Relaxed surfaces of Ag3Cs8 (P-3m1)

Miller indices refer to the conventional cell with roughly a = 5.5 Å, c = 37.5 Å. A slab's termination, or an adsorbate's site, needn't be the most stable one. Unless it was free, the lattice is the bulk crystal's, which may come from another functional.

A (0001) slab (Ag3Cs8), relaxed in r2SCAN with the first 6 atoms held:
11
Lattice="5.4899 0 0 -2.745 4.7544 0 0 0 49.3071" pbc="T T F"
Cs 0 0 13.252
Cs 0 3.17 18.025
Cs 0 0 22.646
Cs 2.745 1.585 27.26
Cs 0 3.17 31.882
Cs 0 0 36.496
Cs 0 0 8.202
Ag 2.745 0 10.713
Ag -1.372 2.377 10.713
Ag 1.372 2.377 10.713
Cs 2.745 1.585 41.132

A (0001) slab (Ag3Cs8), relaxed in r2SCAN with the first 9 atoms held:
11
Lattice="5.4899 0 0 -2.745 4.7544 0 0 0 49.4665" pbc="T T F"
Cs 0 3.17 12.812
Cs 0 0 17.426
Cs 2.745 1.585 22.047
Cs 0 0 26.82
Ag 2.745 0 29.351
Ag -1.372 2.377 29.351
Ag 1.372 2.377 29.351
Cs 0 0 31.882
Cs 0 3.17 36.655
Cs 2.745 1.585 8.19
Cs 0 0 41.277
